Relaxed structures from a DFT study of CH3 adsorbed on Si-terminated HfSi(210) (axes b < c < a)

They can include metastable forms and reference structures, such as a clean host or a free molecule. Learned potentials proposed many of the starting structures, and made any amorphous part.

A slab (CH3Hf24Si24), relaxed in rev-vdW-DF2 with the first 20 atoms held:
52
Lattice="11.48 0 0 -4.7718 9.3161 0 0 0 22.5" pbc="T T F"
Si 0.788 1.233 6
Si 4.815 4.577 6
Si -1.598 5.891 6
Si 2.429 9.235 6
Hf 9.566 1.217 6.156
Hf 3.223 2.393 6.156
Hf 7.18 5.875 6.156
Hf 0.837 7.051 6.156
Hf 6.514 2.595 6.669
Hf 0.172 3.771 6.669
Hf 4.129 7.253 6.669
Hf -2.214 8.428 6.669
Si 4.923 0.411 6.825
Si 8.95 3.754 6.825
Si 2.537 5.069 6.825
Si 6.564 8.412 6.825
Si 2.329 3.303 8.543
Si 7.395 4.618 8.543
Si -0.057 7.961 8.543
Si 5.009 9.276 8.543
Hf 4.69 4.615 8.737
Hf 0.74 1.113 8.761
Hf -1.642 5.769 8.755
Hf 2.306 9.268 8.764
Hf 4.032 1.347 9.236
Hf 1.645 5.999 9.228
Hf 6.797 7.141 9.244
Hf 9.182 2.484 9.254
Si 0.078 3.76 9.348
Si -2.306 8.424 9.347
Si 6.46 2.529 9.358
Si 4.081 7.177 9.431
Hf 2.239 3.348 11.175
Hf 7.397 4.539 11.185
Hf -0.136 8.009 11.174
Hf 4.996 9.201 11.192
Si 4.954 3.327 11.31
Si -2.521 6.752 11.342
Si -0.142 2.085 11.366
Si 2.576 7.986 11.362
Hf 1.606 0.104 11.622
Hf 6.751 1.248 11.628
Hf -0.798 4.753 11.617
Hf 4.355 5.877 11.939
Si 1.564 5.879 12.025
Si 6.698 7.23 12.034
Si 4.003 1.215 12.056
Si 9.047 2.546 12.069
C 4.346 5.733 14.173
H 3.632 4.987 14.558
H 5.342 5.489 14.579
H 4.055 6.714 14.596

A slab (CH3Hf24Si24), relaxed in rev-vdW-DF2 with the first 20 atoms held:
52
Lattice="11.48 0 0 -4.7718 9.3161 0 0 0 22.5" pbc="T T F"
Si 0.788 1.233 6
Si 4.815 4.577 6
Si -1.598 5.891 6
Si 2.429 9.235 6
Hf 9.566 1.217 6.156
Hf 3.223 2.393 6.156
Hf 7.18 5.875 6.156
Hf 0.837 7.051 6.156
Hf 6.514 2.595 6.669
Hf 0.172 3.771 6.669
Hf 4.129 7.253 6.669
Hf -2.214 8.428 6.669
Si 4.923 0.411 6.825
Si 8.95 3.754 6.825
Si 2.537 5.069 6.825
Si 6.564 8.412 6.825
Si 2.329 3.303 8.543
Si 7.395 4.618 8.543
Si -0.057 7.961 8.543
Si 5.009 9.276 8.543
Hf 4.685 4.605 8.745
Hf 2.298 9.271 8.75
Hf 0.736 1.102 8.76
Hf -1.643 5.76 8.772
Hf 4.023 1.334 9.237
Hf 9.174 2.484 9.254
Hf 1.662 5.987 9.273
Hf 6.795 7.143 9.252
Si 4.07 7.182 9.345
Si -2.305 8.405 9.349
Si 6.447 2.527 9.352
Si 0.081 3.75 9.361
Hf 2.227 3.277 11.166
Hf 7.345 4.519 11.193
Hf -0.168 7.98 11.183
Hf 4.965 9.176 11.182
Si 2.535 8 11.26
Si -0.17 2.053 11.356
Si 4.924 3.326 11.356
Si -2.551 6.714 11.376
Hf 1.574 0.061 11.626
Hf 6.718 1.239 11.62
Hf -0.825 4.707 11.64
Hf 4.318 5.903 11.632
Si 3.971 1.17 12.049
Si 9.01 2.533 12.067
Si 1.571 5.817 12.143
Si 6.624 7.182 12.07
H 3.804 5.895 13.785
C 2.674 5.96 13.781
H 2.456 6.914 14.28
H 2.37 5.124 14.426

A slab (CH3Hf24Si24), relaxed in rev-vdW-DF2 with the first 20 atoms held:
52
Lattice="11.48 0 0 -4.7718 9.3161 0 0 0 22.5" pbc="T T F"
Si 0.788 1.233 6
Si 4.815 4.577 6
Si -1.598 5.891 6
Si 2.429 9.235 6
Hf 9.566 1.217 6.156
Hf 3.223 2.393 6.156
Hf 7.18 5.875 6.156
Hf 0.837 7.051 6.156
Hf 6.514 2.595 6.669
Hf 0.172 3.771 6.669
Hf 4.129 7.253 6.669
Hf -2.214 8.428 6.669
Si 4.923 0.411 6.825
Si 8.95 3.754 6.825
Si 2.537 5.069 6.825
Si 6.564 8.412 6.825
Si 2.329 3.303 8.543
Si 7.395 4.618 8.543
Si -0.057 7.961 8.543
Si 5.009 9.276 8.543
Hf 2.3 9.265 8.743
Hf 0.736 1.112 8.761
Hf 4.68 4.616 8.751
Hf -1.65 5.769 8.755
Hf 4.02 1.329 9.215
Hf 1.648 6.01 9.221
Si 6.462 2.508 9.329
Hf 9.192 2.494 9.258
Hf 6.784 7.139 9.252
Si -2.323 8.418 9.345
Si 0.088 3.773 9.358
Si 4.074 7.186 9.395
Si 5.031 3.251 11.183
Hf 7.394 4.531 11.181
Hf -0.159 8.029 11.156
Hf 5.004 9.213 11.2
Hf 2.293 3.426 11.287
Si -2.544 6.753 11.348
Si 2.588 7.995 11.347
Si -0.114 2.107 11.374
Hf 1.593 0.093 11.624
Hf 6.759 1.236 11.616
Hf -0.816 4.76 11.618
Hf 4.301 5.82 11.704
Si 4.014 1.203 12.039
Si 1.479 5.974 11.966
Si 9.044 2.546 12.067
Si 6.623 7.194 12.065
C 3.539 4.323 13.411
H 2.61 3.796 13.721
H 4.383 3.753 13.829
H 3.456 5.292 13.963

A slab (CH3Hf24Si24), relaxed in rev-vdW-DF2 with the first 20 atoms held:
52
Lattice="11.48 0 0 -4.7718 9.3161 0 0 0 22.5" pbc="T T F"
Si 0.788 1.233 6
Si 4.815 4.577 6
Si -1.598 5.891 6
Si 2.429 9.235 6
Hf 9.566 1.217 6.156
Hf 3.223 2.393 6.156
Hf 7.18 5.875 6.156
Hf 0.837 7.051 6.156
Hf 6.514 2.595 6.669
Hf 0.172 3.771 6.669
Hf 4.129 7.253 6.669
Hf -2.214 8.428 6.669
Si 4.923 0.411 6.825
Si 8.95 3.754 6.825
Si 2.537 5.069 6.825
Si 6.564 8.412 6.825
Si 2.329 3.303 8.543
Si 7.395 4.618 8.543
Si -0.057 7.961 8.543
Si 5.009 9.276 8.543
Hf 0.745 1.099 8.754
Hf 4.681 4.614 8.757
Hf -1.639 5.754 8.761
Hf 2.301 9.271 8.762
Hf 1.644 6.001 9.242
Hf 6.789 7.139 9.243
Hf 4.011 1.339 9.257
Hf 9.178 2.489 9.251
Si -2.307 8.399 9.348
Si 6.445 2.521 9.359
Si 0.09 3.749 9.351
Si 4.065 7.184 9.354
Hf 2.251 3.318 11.186
Hf 7.386 4.529 11.191
Hf -0.142 7.957 11.186
Hf 4.999 9.18 11.187
Si -0.152 2.07 11.304
Si 4.98 3.34 11.335
Si -2.529 6.728 11.355
Si 2.574 7.973 11.358
Hf 1.607 0.081 11.63
Hf 6.784 1.248 11.623
Hf -0.781 4.742 11.626
Hf 4.37 5.903 11.62
Si 4.077 1.124 12.016
Si 9.057 2.552 12.067
Si 1.622 5.831 12.056
Si 6.665 7.208 12.065
C 2.719 1.816 13.367
H 2.316 2.872 13.393
H 1.865 1.162 13.689
H 3.394 1.799 14.238

A slab (CH3Hf24Si24), relaxed in rev-vdW-DF2 with the first 20 atoms held:
52
Lattice="11.48 0 0 -4.7718 9.3161 0 0 0 22.5" pbc="T T F"
Si 0.788 1.233 6
Si 4.815 4.577 6
Si -1.598 5.891 6
Si 2.429 9.235 6
Hf 9.566 1.217 6.156
Hf 3.223 2.393 6.156
Hf 7.18 5.875 6.156
Hf 0.837 7.051 6.156
Hf 6.514 2.595 6.669
Hf 0.172 3.771 6.669
Hf 4.129 7.253 6.669
Hf -2.214 8.428 6.669
Si 4.923 0.411 6.825
Si 8.95 3.754 6.825
Si 2.537 5.069 6.825
Si 6.564 8.412 6.825
Si 2.329 3.303 8.543
Si 7.395 4.618 8.543
Si -0.057 7.961 8.543
Si 5.009 9.276 8.543
Hf 2.306 9.287 8.742
Hf 0.722 1.116 8.777
Hf 4.688 4.606 8.76
Hf -1.653 5.78 8.756
Hf 4.032 1.335 9.245
Hf 9.174 2.488 9.241
Hf 1.643 5.987 9.214
Hf 6.792 7.146 9.249
Si 0.072 3.766 9.343
Si 4.068 7.187 9.338
Si -2.32 8.428 9.349
Si 6.46 2.526 9.407
Hf 2.24 3.336 11.184
Hf 7.332 4.581 11.178
Si 2.514 7.897 11.173
Hf -0.163 8 11.17
Hf 4.886 9.229 11.277
Si -0.159 2.1 11.398
Si 4.953 3.322 11.387
Si -2.555 6.76 11.357
Hf 1.589 0.105 11.628
Hf -0.776 4.798 11.605
Hf 4.349 5.903 11.612
Hf 6.821 1.197 11.741
Si 9.066 2.725 11.955
Si 4.006 1.194 12.065
Si 1.621 5.853 12.061
Si 6.617 7.25 12.058
C 8.19 0.226 13.426
H 9.262 0.002 13.648
H 2.849 8.686 13.825
H 7.999 1.117 14.064
